Relaxed structures from a DFT study of F on O's site next to a vacancy of Y in Y2O3 (Ia-3)

They can include metastable forms and reference structures, such as a clean host or a free molecule. Learned potentials proposed many of the starting structures, and made any amorphous part.

A periodic cell (1 F, 95 O and 63 Y atoms, charge -2), relaxed in HSE06:
159
Lattice="0 -10.5872 -10.5872 10.5872 0 10.5872 -10.5872 -10.5872 0" pbc="T T T"
O -1.605 -11.854 -9.442
O -4.121 -14.296 -9.325
O -6.549 -17.054 -8.998
Y -2.654 -13.237 -7.963
Y -7.933 -18.525 -7.948
Y -4.962 -15.887 -7.932
Y -0.351 -10.587 -7.944
O -4.044 -11.776 -6.901
O 1.273 -9.455 -6.906
O -6.395 -14.92 -6.673
O -6.436 -19.58 -6.56
O -4.116 -17.493 -6.557
O -1.161 -12.197 -6.574
O -8.947 -17.208 -6.461
O -3.599 -14.611 -6.458
O -1.611 -9.329 -6.462
Y 0.017 -7.936 -5.664
Y -5.258 -13.351 -5.643
Y -2.634 -16.234 -5.287
Y -7.975 -15.512 -5.342
Y -2.656 -10.955 -5.304
Y 2.65 -10.239 -5.295
Y -5.308 -18.499 -4.945
Y -0.003 -13.236 -4.948
O 1.607 -11.866 -4.163
O -3.694 -19.883 -4.126
O -6.909 -17.139 -4.109
O -1.602 -14.613 -4.12
O -3.692 -9.332 -4.146
O -1.158 -17.478 -4.004
O -6.45 -14.227 -3.971
O -4.126 -12.211 -4.028
O 1.165 -8.986 -4.035
O -1.144 -6.905 -4.032
O -4.029 -17.018 -3.681
O 1.265 -14.736 -3.704
O -1.268 -11.745 -3.699
O 4.027 -9.415 -3.694
O -9.32 -14.69 -3.599
Y -4.945 -10.599 -2.655
Y 5.637 -10.589 -2.651
Y -2.632 -7.952 -2.656
Y 2.644 -7.937 -2.651
Y -2.658 -18.511 -2.635
Y -5.662 -15.863 -2.646
Y -0.345 -15.859 -2.613
Y -7.946 -13.227 -2.641
Y -2.641 -13.231 -2.635
Y 2.654 -13.245 -2.643
Y 0.371 -10.602 -2.645
Y -0.343 -5.291 -2.643
O 4.035 -11.777 -1.689
O -1.279 -20.008 -1.606
O 1.269 -17.057 -1.624
O -4.034 -14.712 -1.597
O -6.564 -11.727 -1.589
O -1.26 -9.445 -1.61
O 1.266 -6.46 -1.593
O -1.181 -14.252 -1.263
O -9.443 -12.174 -1.264
O 1.175 -12.221 -1.327
O -4.13 -8.988 -1.286
O 6.444 -8.972 -1.262
O 4.13 -6.885 -1.26
O -1.156 -3.691 -1.263
O 3.712 -14.626 -1.178
O -3.698 -11.85 -1.167
O 6.917 -11.852 -1.177
O 1.624 -9.318 -1.183
O -1.599 -6.581 -1.165
O -1.608 -17.138 -1.14
O -6.907 -14.601 -1.135
Y 0.007 -18.524 -0.342
Y -5.296 -13.229 -0.343
Y 5.288 -13.217 -0.34
Y 0.014 -7.97 -0.348
Y 2.629 -16.21 0.008
Y -2.638 -15.502 0.02
Y 2.676 -10.952 0.038
Y -7.941 -10.928 0.005
Y -2.649 -10.241 0.007
Y 7.926 -10.238 -0.006
Y 2.64 -5.64 0.002
Y -2.649 -4.96 -0.005
Y -5.291 -7.941 0.337
Y 5.286 -7.917 0.35
Y -0.003 -2.647 0.344
Y 0.052 -13.193 0.375
O 1.382 -14.764 0.933
O 4.364 -11.962 1.128
O -6.883 -9.331 1.148
O -3.674 -6.585 1.14
O -1.693 -11.844 1.194
O 3.68 -9.249 1.164
O 6.895 -6.549 1.162
O 1.601 -4.021 1.159
O 1.188 -17.573 1.262
O -4.161 -14.265 1.281
O -6.46 -12.194 1.275
O -1.18 -8.96 1.267
O 9.419 -8.991 1.262
O 1.152 -6.897 1.273
O 1.121 -11.506 1.39
O -1.329 -14.705 1.643
O -4.03 -9.429 1.606
O 6.566 -9.408 1.609
O 4.016 -6.43 1.618
O -1.263 -4.137 1.597
O 1.266 -1.162 1.605
Y 0.372 -15.826 2.613
Y -5.637 -10.587 2.65
Y -0.346 -10.59 2.626
Y 4.981 -10.576 2.592
Y -2.652 -7.941 2.646
Y 2.639 -7.944 2.648
Y 7.955 -7.925 2.642
Y 0.346 -5.291 2.645
Y 2.645 -2.644 2.648
Y -2.643 -13.224 2.662
Y 5.641 -5.285 2.652
O -4.038 -11.735 3.71
O 1.255 -9.406 3.72
O 9.319 -6.475 3.673
O -1.263 -6.445 3.691
O 4.016 -4.131 3.685
O -1.175 -12.169 4.043
O 4.105 -8.999 4.038
O 6.45 -6.907 4.02
O 1.155 -3.687 4.019
O 1.597 -6.555 4.138
O 3.684 -1.274 4.133
O 0.947 -14.49 4.179
O -1.623 -9.286 4.158
O 6.883 -4.03 4.154
F 3.831 -11.777 4.33
Y -0.018 -7.925 4.949
Y 5.293 -2.646 4.952
Y -2.646 -10.92 5.3
Y 2.592 -10.177 5.335
Y 7.966 -5.643 5.282
Y 2.646 -4.949 5.294
Y 0.003 -13.257 5.627
Y 5.297 -7.946 5.635
O 1.621 -11.836 6.44
O 3.691 -6.572 6.44
O 8.967 -4.032 6.469
O 4.144 -3.71 6.548
O 1.154 -8.969 6.572
O 6.452 -1.602 6.561
O -1.283 -11.727 6.919
O 4.017 -9.426 6.904
O 6.577 -6.469 6.885
Y 0.333 -10.588 7.948
Y 4.962 -5.296 7.938
Y 7.941 -2.648 7.939
Y 2.656 -7.928 7.959
O 6.587 -4.156 8.966
O 4.159 -6.917 9.292
O 1.604 -9.321 9.425

A periodic cell (1 F, 95 O and 63 Y atoms, charge -2), relaxed in DD-r2SCAN (26.7% exact exchange):
159
Lattice="0 -10.5661 -10.5661 10.5661 0 10.5661 -10.5661 -10.5661 0" pbc="T T T"
O -1.603 -11.83 -9.422
O -4.112 -14.268 -9.308
O -6.535 -17.022 -8.98
Y -7.916 -18.489 -7.93
Y -4.954 -15.855 -7.918
Y -2.65 -13.21 -7.948
Y -0.35 -10.566 -7.928
O -4.037 -11.751 -6.886
O 1.271 -9.437 -6.892
O -6.385 -14.888 -6.662
O -1.16 -12.174 -6.561
O -6.424 -19.541 -6.546
O -4.109 -17.457 -6.543
O -8.93 -17.173 -6.448
O -3.594 -14.582 -6.446
O -1.609 -9.31 -6.448
Y 0.016 -7.92 -5.651
Y -5.25 -13.322 -5.632
Y -2.631 -16.199 -5.276
Y -7.962 -15.48 -5.329
Y -2.652 -10.931 -5.294
Y 2.644 -10.221 -5.283
Y -5.299 -18.461 -4.937
Y -0.005 -13.211 -4.939
O 1.603 -11.843 -4.154
O -3.688 -19.842 -4.117
O -6.898 -17.103 -4.101
O -1.601 -14.583 -4.111
O -3.686 -9.314 -4.138
O -1.157 -17.443 -3.995
O -6.439 -14.197 -3.963
O -4.12 -12.187 -4.02
O 1.161 -8.968 -4.026
O -1.142 -6.892 -4.024
O -4.023 -16.983 -3.672
O 1.26 -14.708 -3.696
O -1.267 -11.721 -3.692
O 4.018 -9.396 -3.686
O -9.303 -14.66 -3.592
Y -2.627 -7.937 -2.651
Y -2.654 -18.473 -2.628
Y -5.651 -15.831 -2.64
Y -0.344 -15.827 -2.605
Y -7.932 -13.199 -2.634
Y -2.638 -13.204 -2.629
Y 2.646 -13.221 -2.638
Y -4.938 -10.578 -2.65
Y 0.368 -10.582 -2.639
Y 5.622 -10.568 -2.645
Y 2.637 -7.921 -2.645
Y -0.341 -5.282 -2.638
O 4.025 -11.755 -1.684
O -1.278 -19.968 -1.603
O 1.266 -17.024 -1.62
O -4.027 -14.682 -1.593
O -6.552 -11.703 -1.586
O -1.259 -9.427 -1.606
O 1.262 -6.448 -1.59
O -1.18 -14.222 -1.258
O -9.425 -12.15 -1.26
O 1.17 -12.197 -1.323
O -4.122 -8.97 -1.283
O 6.429 -8.955 -1.259
O 4.121 -6.871 -1.257
O -1.155 -3.684 -1.26
O 3.704 -14.6 -1.178
O -3.692 -11.826 -1.164
O 6.902 -11.829 -1.174
O 1.621 -9.301 -1.18
O -1.597 -6.569 -1.162
O -1.606 -17.104 -1.137
O -6.895 -14.571 -1.131
Y 0.005 -18.487 -0.339
Y -5.286 -13.202 -0.339
Y 5.277 -13.195 -0.338
Y 0.013 -7.956 -0.344
Y 2.625 -16.179 0.008
Y -2.634 -15.472 0.021
Y -7.927 -10.905 0.006
Y 2.67 -10.931 0.037
Y -2.644 -10.223 0.008
Y 7.908 -10.22 -0.004
Y 2.633 -5.627 0.003
Y -2.643 -4.953 -0.005
Y -5.281 -7.926 0.335
Y 5.273 -7.903 0.349
Y -0.004 -2.642 0.342
Y 0.049 -13.166 0.375
O 1.379 -14.735 0.928
O 4.354 -11.943 1.129
O -6.871 -9.313 1.147
O -3.667 -6.572 1.139
O -1.691 -11.821 1.193
O 3.671 -9.233 1.162
O 6.879 -6.536 1.16
O 1.597 -4.014 1.157
O 1.186 -17.538 1.26
O -4.154 -14.236 1.28
O -6.449 -12.17 1.273
O 9.399 -8.973 1.26
O -1.179 -8.942 1.266
O 1.147 -6.884 1.271
O 1.118 -11.481 1.39
O -1.326 -14.676 1.641
O -4.023 -9.41 1.603
O 6.551 -9.389 1.608
O 4.005 -6.418 1.616
O -1.262 -4.128 1.595
O 1.262 -1.16 1.602
Y 0.371 -15.797 2.607
Y -5.625 -10.567 2.645
Y -0.346 -10.568 2.625
Y 4.968 -10.557 2.591
Y -2.648 -7.924 2.642
Y 2.631 -7.929 2.642
Y 7.938 -7.91 2.636
Y 0.341 -5.281 2.64
Y 5.626 -5.275 2.647
Y 2.638 -2.639 2.644
Y -2.639 -13.199 2.66
O -4.032 -11.712 3.704
O 1.25 -9.387 3.714
O 9.301 -6.462 3.665
O -1.262 -6.433 3.685
O 4.007 -4.123 3.678
O -1.176 -12.144 4.038
O 4.094 -8.981 4.031
O 6.436 -6.894 4.012
O 1.151 -3.68 4.012
O 1.593 -6.543 4.13
O 6.868 -4.023 4.147
O 3.675 -1.272 4.125
O 0.942 -14.458 4.17
O -1.621 -9.268 4.151
F 3.828 -11.747 4.323
Y -0.019 -7.909 4.944
Y 5.28 -2.641 4.945
Y -2.643 -10.896 5.291
Y 2.587 -10.16 5.323
Y 7.951 -5.63 5.271
Y 2.64 -4.941 5.283
Y 0 -13.229 5.617
Y 5.285 -7.931 5.622
O 1.617 -11.812 6.429
O 3.682 -6.56 6.427
O 8.947 -4.024 6.457
O 4.133 -3.703 6.535
O 6.437 -1.599 6.549
O 1.151 -8.951 6.56
O -1.282 -11.704 6.906
O 4.007 -9.408 6.89
O 6.563 -6.457 6.871
Y 0.329 -10.566 7.933
Y 2.649 -7.913 7.943
Y 4.953 -5.287 7.921
Y 7.924 -2.644 7.924
O 6.573 -4.148 8.948
O 4.15 -6.904 9.273
O 1.599 -9.303 9.407

A periodic cell (1 F, 95 O and 63 Y atoms, charge -2), relaxed in r2SCAN:
159
Lattice="0 -10.6089 -10.6089 10.6089 0 10.6089 -10.6089 -10.6089 0" pbc="T T T"
O -1.609 -11.88 -9.463
O -4.132 -14.325 -9.343
O -6.564 -17.088 -9.015
Y -7.949 -18.563 -7.963
Y -2.661 -13.264 -7.98
Y -0.351 -10.609 -7.959
Y -4.976 -15.918 -7.949
O -4.052 -11.797 -6.914
O 1.277 -9.477 -6.92
O -6.418 -14.943 -6.695
O -6.448 -19.621 -6.574
O -4.129 -17.527 -6.571
O -1.163 -12.223 -6.589
O -8.966 -17.244 -6.471
O -3.61 -14.639 -6.469
O -1.616 -9.346 -6.472
Y -5.273 -13.374 -5.656
Y 0.016 -7.953 -5.673
Y -7.993 -15.544 -5.352
Y -2.642 -16.264 -5.297
Y -2.663 -10.974 -5.315
Y 2.655 -10.263 -5.305
Y -5.32 -18.537 -4.957
Y -0.004 -13.264 -4.96
O 1.61 -11.893 -4.172
O -3.7 -9.349 -4.156
O -3.703 -19.921 -4.136
O -6.926 -17.174 -4.121
O -1.608 -14.641 -4.13
O -1.16 -17.514 -4.009
O -6.462 -14.256 -3.979
O -4.139 -12.237 -4.035
O 1.163 -9.004 -4.04
O -1.145 -6.92 -4.038
O -4.037 -17.051 -3.687
O 1.267 -14.769 -3.71
O -1.274 -11.767 -3.706
O 4.032 -9.437 -3.7
O -9.338 -14.722 -3.608
Y -5.673 -15.895 -2.651
Y -4.959 -10.621 -2.66
Y 5.644 -10.611 -2.655
Y -2.638 -7.969 -2.662
Y 2.648 -7.953 -2.656
Y -2.665 -18.549 -2.639
Y -0.345 -15.892 -2.617
Y -7.964 -13.254 -2.646
Y -2.648 -13.258 -2.64
Y 2.658 -13.274 -2.648
Y 0.368 -10.624 -2.649
Y -0.342 -5.303 -2.648
O 4.04 -11.801 -1.69
O -1.285 -20.051 -1.609
O 1.273 -17.09 -1.626
O -4.042 -14.744 -1.6
O -6.581 -11.749 -1.592
O -1.266 -9.467 -1.612
O 1.269 -6.472 -1.596
O -1.182 -14.28 -1.265
O -9.466 -12.2 -1.268
O 1.173 -12.246 -1.329
O -4.141 -9.006 -1.289
O 6.453 -8.991 -1.266
O 4.139 -6.899 -1.265
O -1.157 -3.699 -1.267
O 3.718 -14.656 -1.179
O -3.706 -11.876 -1.166
O 6.929 -11.879 -1.175
O 1.627 -9.338 -1.182
O -1.603 -6.597 -1.165
O -1.613 -17.175 -1.139
O -6.923 -14.629 -1.135
Y 0.006 -18.562 -0.34
Y -5.308 -13.256 -0.34
Y 5.297 -13.247 -0.337
Y 0.013 -7.988 -0.345
Y 2.635 -16.242 0.009
Y -2.645 -15.536 0.021
Y 2.681 -10.975 0.038
Y -7.959 -10.948 0.006
Y -2.655 -10.265 0.008
Y 7.94 -10.262 -0.005
Y 2.644 -5.649 0.003
Y -2.654 -4.974 -0.005
Y -5.302 -7.958 0.336
Y 5.295 -7.934 0.349
Y -0.004 -2.652 0.342
Y 0.05 -13.22 0.376
O 1.391 -14.789 0.939
O 4.367 -11.996 1.139
O -6.899 -9.348 1.15
O -3.682 -6.601 1.141
O -1.697 -11.87 1.196
O 3.685 -9.268 1.164
O 6.908 -6.565 1.163
O 1.603 -4.028 1.16
O 1.188 -17.608 1.267
O -4.173 -14.294 1.287
O -6.473 -12.219 1.28
O -1.181 -8.979 1.273
O 9.439 -9.009 1.267
O 1.15 -6.912 1.278
O 1.128 -11.534 1.401
O -1.333 -14.739 1.647
O -4.037 -9.451 1.61
O 6.579 -9.43 1.614
O 4.02 -6.442 1.622
O -1.269 -4.147 1.601
O 1.269 -1.162 1.609
Y 0.371 -15.86 2.618
Y -0.346 -10.612 2.635
Y 4.989 -10.599 2.602
Y 7.97 -7.942 2.647
Y -2.649 -13.252 2.67
Y -5.648 -10.61 2.656
Y -2.659 -7.957 2.652
Y 2.642 -7.961 2.653
Y 0.342 -5.302 2.651
Y 5.649 -5.297 2.658
Y 2.649 -2.65 2.655
O -4.046 -11.757 3.718
O 1.256 -9.427 3.728
O -1.269 -6.456 3.699
O 9.337 -6.485 3.68
O 4.021 -4.142 3.692
O 4.113 -9.017 4.045
O 6.46 -6.922 4.026
O 1.154 -3.694 4.026
O -1.178 -12.194 4.052
O 1.599 -6.57 4.149
O 3.69 -1.279 4.144
O 0.952 -14.512 4.181
O -1.629 -9.303 4.17
O 6.896 -4.037 4.166
F 3.834 -11.803 4.333
Y -0.019 -7.941 4.964
Y 5.302 -2.652 4.965
Y -2.654 -10.94 5.312
Y 2.597 -10.202 5.344
Y 7.982 -5.653 5.293
Y 2.65 -4.962 5.305
Y 0.001 -13.283 5.638
Y 5.306 -7.963 5.644
O 1.624 -11.863 6.452
O 3.697 -6.588 6.451
O 8.984 -4.038 6.48
O 1.154 -8.988 6.588
O 4.152 -3.718 6.564
O 6.461 -1.606 6.577
O -1.289 -11.749 6.934
O 4.022 -9.449 6.918
O 6.591 -6.481 6.9
Y 0.33 -10.609 7.965
Y 2.661 -7.945 7.976
Y 4.974 -5.308 7.954
Y 7.956 -2.654 7.956
O 6.602 -4.167 8.984
O 4.169 -6.932 9.309
O 1.606 -9.338 9.447

The perfect supercell (192 O and 128 Y atoms), relaxed in r2SCAN:
320
Lattice="-10.6089 10.6089 10.6089 -10.6089 -10.6089 -10.6089 10.6089 -10.6089 10.6089" pbc="T T T"
O -9.335 -11.768 -9
Y -7.957 -7.957 -7.957
O -9.335 -9.45 -6.913
O -6.914 -11.883 -6.463
O -9.001 -6.578 -6.463
Y -10.61 -7.956 -5.65
Y -7.957 -10.263 -5.304
Y -13.262 -5.65 -5.304
Y -5.305 -7.957 -4.959
O -9.001 -11.883 -4.145
O -6.914 -6.578 -4.145
O -6.464 -14.304 -4.03
O -4.146 -12.218 -4.03
O -9.451 -9 -4.03
O -11.769 -6.913 -4.03
O -4.031 -17.072 -3.696
O -6.579 -9.45 -3.696
O -14.64 -6.463 -3.696
O -4.031 -6.463 -3.696
O -9.335 -4.145 -3.696
Y -2.653 -13.261 -2.652
Y -10.264 -10.609 -2.652
Y -4.96 -10.609 -2.652
Y -7.957 -7.957 -2.652
Y -2.653 -7.956 -2.652
Y -10.955 -5.304 -2.652
Y -5.65 -5.304 -2.652
Y -13.262 -2.652 -2.652
Y -7.957 -2.652 -2.652
Y -2.653 -2.652 -2.652
O -4.031 -14.754 -1.609
O -6.579 -11.768 -1.609
O -9.335 -6.463 -1.609
O -14.64 -4.145 -1.609
O -4.031 -4.145 -1.609
O -4.146 -9 -1.274
O -6.464 -6.913 -1.274
O -11.769 -3.695 -1.274
O -9.451 -1.609 -1.274
O -1.61 -17.187 -1.159
O -3.696 -11.883 -1.159
O -9.001 -9.335 -1.159
O -12.218 -6.578 -1.159
O -1.609 -6.578 -1.159
O -6.914 -4.03 -1.159
O -14.305 -1.274 -1.159
O -3.696 -1.274 -1.159
Y -5.305 -13.261 -0.345
Y -10.61 -7.957 -0.345
Y -15.914 -2.652 -0.345
Y -5.305 -2.652 -0.345
Y -2.653 -15.568 0
Y -7.957 -10.954 0
Y -2.653 -10.263 0
Y -7.957 -5.65 0
Y -13.262 -4.959 0
Y -2.653 -4.959 0
Y -18.566 -0.345 0
Y -7.957 -0.345 0
Y -0.001 -13.261 0.345
Y -5.305 -7.957 0.345
Y -10.61 -2.652 0.345
Y -0.001 -2.652 0.345
O -3.696 -17.187 1.159
O -1.61 -11.883 1.159
O -6.914 -9.335 1.159
O -14.305 -6.578 1.159
O -3.696 -6.578 1.159
O -9.001 -4.03 1.159
O -12.218 -1.274 1.159
O -1.61 -1.274 1.159
O -1.16 -19.609 1.274
O 1.158 -17.522 1.274
O -4.146 -14.304 1.274
O -6.464 -12.218 1.274
O -11.768 -9 1.274
O -1.16 -9 1.274
O -9.451 -6.913 1.274
O 1.158 -6.913 1.274
O -14.755 -3.695 1.274
O -4.146 -3.695 1.274
O -17.073 -1.609 1.274
O -6.464 -1.609 1.274
O -1.275 -14.754 1.609
O -9.335 -11.768 1.609
O 1.274 -11.768 1.609
O -4.031 -9.45 1.609
O -6.579 -6.463 1.609
O -11.884 -4.145 1.609
O -1.275 -4.145 1.609
O -9.335 -1.159 1.609
O -14.64 1.159 1.609
O -4.031 1.159 1.609
Y -4.96 -15.913 2.652
Y 0.345 -15.913 2.652
Y -2.653 -13.261 2.652
Y 2.652 -13.261 2.652
Y -5.65 -10.609 2.652
Y -0.346 -10.609 2.652
Y -7.957 -7.957 2.652
Y -2.653 -7.957 2.652
Y 2.652 -7.957 2.652
Y -15.569 -5.304 2.652
Y -10.264 -5.304 2.652
Y -4.96 -5.304 2.652
Y 0.345 -5.304 2.652
Y -13.262 -2.652 2.652
Y -7.957 -2.652 2.652
Y -2.653 -2.652 2.652
Y 2.652 -2.652 2.652
Y -16.259 0 2.652
Y -10.955 0 2.652
Y -5.65 0 2.652
Y -0.346 0 2.652
Y -13.262 2.652 2.652
Y -7.957 2.652 2.652
Y -2.653 2.652 2.652
O -1.275 -17.072 3.696
O -4.031 -11.768 3.696
O -9.335 -9.45 3.696
O 1.274 -9.45 3.696
O -11.884 -6.463 3.696
O -1.275 -6.463 3.696
O -6.579 -4.145 3.696
O -14.64 -1.159 3.696
O -4.031 -1.159 3.696
O -9.335 1.159 3.696
O 1.158 -14.304 4.03
O -1.16 -12.218 4.03
O -6.464 -9 4.03
O -4.146 -6.913 4.03
O -9.451 -3.695 4.03
O 1.158 -3.695 4.03
O -11.768 -1.609 4.03
O -1.16 -1.609 4.03
O -17.073 1.609 4.03
O -6.464 1.609 4.03
O -14.755 3.696 4.03
O -4.146 3.696 4.03
O -3.696 -14.639 4.146
O -6.914 -11.883 4.146
O 3.695 -11.883 4.146
O -1.609 -9.335 4.146
O -9.001 -6.578 4.146
O 1.608 -6.578 4.146
O -14.305 -4.03 4.146
O -3.696 -4.03 4.146
O -6.914 -1.274 4.146
O -12.218 1.274 4.146
O -1.61 1.274 4.146
O -9.001 4.031 4.146
Y -5.305 -13.261 4.959
Y -10.61 -7.957 4.959
Y -0.001 -7.957 4.959
Y -15.914 -2.652 4.959
Y -5.305 -2.652 4.959
Y -10.61 2.652 4.959
Y 2.652 -15.568 5.304
Y -2.653 -10.954 5.304
Y -7.957 -10.263 5.305
Y 2.652 -10.263 5.304
Y -13.262 -5.65 5.305
Y -2.653 -5.65 5.304
Y -7.957 -4.959 5.305
Y 2.652 -4.959 5.304
Y -13.262 -0.345 5.305
Y -2.653 -0.345 5.305
Y -7.957 0.346 5.305
Y -13.262 4.959 5.304
Y -0.001 -13.261 5.65
Y -5.305 -7.957 5.65
Y 5.304 -7.957 5.65
Y -10.61 -2.652 5.65
Y -0.001 -2.652 5.65
Y -5.305 2.652 5.65
O -1.61 -14.639 6.463
O -9.001 -11.883 6.463
O 1.608 -11.883 6.463
O -3.696 -9.335 6.463
O -6.914 -6.578 6.463
O 3.695 -6.578 6.463
O -12.218 -4.03 6.463
O -1.61 -4.03 6.463
O -9.001 -1.274 6.463
O -14.305 1.274 6.463
O -3.696 1.274 6.463
O -6.914 4.031 6.463
O -6.464 -14.304 6.579
O 4.145 -14.304 6.579
O -4.146 -12.218 6.579
O 6.463 -12.218 6.579
O -9.451 -9 6.579
O 1.158 -9 6.579
O -11.769 -6.913 6.579
O -1.16 -6.913 6.579
O -6.464 -3.695 6.579
O -4.146 -1.609 6.579
O -9.451 1.609 6.579
O -11.769 3.696 6.579
O -1.275 -11.768 6.913
O -6.579 -9.45 6.913
O 4.03 -9.45 6.913
O -4.031 -6.463 6.913
O -9.335 -4.145 6.913
O 1.274 -4.145 6.913
O -11.884 -1.159 6.913
O -1.275 -1.159 6.913
O -6.579 1.159 6.913
O -9.335 6.464 6.913
Y -10.264 -10.609 7.957
Y -4.96 -10.609 7.957
Y 0.345 -10.609 7.957
Y 5.649 -10.609 7.957
Y -7.957 -7.957 7.957
Y -2.653 -7.956 7.957
Y 2.652 -7.957 7.957
Y 7.956 -7.957 7.957
Y -10.955 -5.304 7.957
Y -5.65 -5.304 7.957
Y -0.346 -5.304 7.957
Y 4.959 -5.304 7.957
Y -7.957 -2.652 7.957
Y -2.653 -2.652 7.957
Y 2.652 -2.652 7.957
Y -10.264 0 7.957
Y -4.96 0 7.957
Y -7.957 2.652 7.957
Y -2.653 2.652 7.957
Y -10.955 5.305 7.957
Y -5.65 5.305 7.957
Y -7.957 7.957 7.957
O -6.579 -11.768 9
O 4.03 -11.768 9
O -1.275 -9.45 9
O -9.335 -6.463 9
O 1.274 -6.463 9
O -4.031 -4.145 9
O -6.579 -1.159 9
O -11.884 1.159 9
O -1.275 1.159 9
O -9.335 4.146 9
O -4.146 -9 9.335
O 6.463 -9 9.335
O -6.464 -6.913 9.335
O 4.145 -6.913 9.335
O -11.768 -3.695 9.335
O -1.16 -3.695 9.335
O -9.451 -1.609 9.335
O 1.158 -1.609 9.335
O -4.146 1.609 9.335
O -6.464 3.696 9.335
O -11.769 6.914 9.335
O -9.451 9 9.335
O 1.608 -9.335 9.45
O -9.001 -9.335 9.45
O -1.609 -6.578 9.45
O -6.914 -4.03 9.45
O 3.695 -4.03 9.45
O -3.696 -1.274 9.45
O -9.001 1.274 9.45
O -6.914 6.579 9.45
Y -10.61 -7.957 10.264
Y -0.001 -7.957 10.264
Y -5.305 -2.652 10.264
Y -10.61 2.652 10.264
Y -2.653 -10.263 10.609
Y 7.956 -10.263 10.609
Y -7.957 -5.65 10.609
Y 2.652 -5.65 10.609
Y -2.653 -4.959 10.609
Y -7.957 -0.345 10.609
Y -2.653 0.346 10.609
Y -7.957 4.959 10.609
Y -5.305 -7.957 10.954
Y 5.304 -7.957 10.954
Y -0.001 -2.652 10.954
Y -5.305 2.652 10.954
O -6.914 -9.335 11.768
O 3.695 -9.335 11.768
O -3.696 -6.578 11.768
O -9.001 -4.03 11.768
O 1.608 -4.03 11.768
O -1.609 -1.274 11.768
O -6.914 1.274 11.768
O -9.001 6.579 11.768
O -1.16 -9 11.883
O 1.158 -6.913 11.883
O -4.146 -3.695 11.883
O -6.464 -1.609 11.883
O -6.579 -6.463 12.218
O 4.03 -6.463 12.218
O -1.275 -4.145 12.218
O -4.031 1.159 12.218
O -6.579 4.146 12.218
Y -4.96 -5.304 13.261
Y 0.345 -5.304 13.261
Y -2.653 -2.652 13.261
Y 2.652 -2.652 13.261
Y -5.65 0 13.261
Y -0.346 0 13.261
Y -2.653 2.652 13.261
O -1.275 -6.463 14.305
O -6.579 -4.145 14.305
O 4.03 -4.145 14.305
O -4.031 -1.159 14.305
O -6.579 6.464 14.305
O 1.158 -3.695 14.639
O -1.16 -1.609 14.639
O -6.464 1.609 14.639
O -4.146 3.696 14.639
O -3.696 -4.03 14.755
O -1.609 1.274 14.754
Y -5.305 -2.652 15.568
Y 2.652 -4.959 15.913
Y -2.653 -0.345 15.913
Y -0.001 -2.652 16.259
O -1.609 -4.03 17.072
O -3.696 1.274 17.072
O -1.275 -1.159 17.522
O -1.275 1.159 19.609
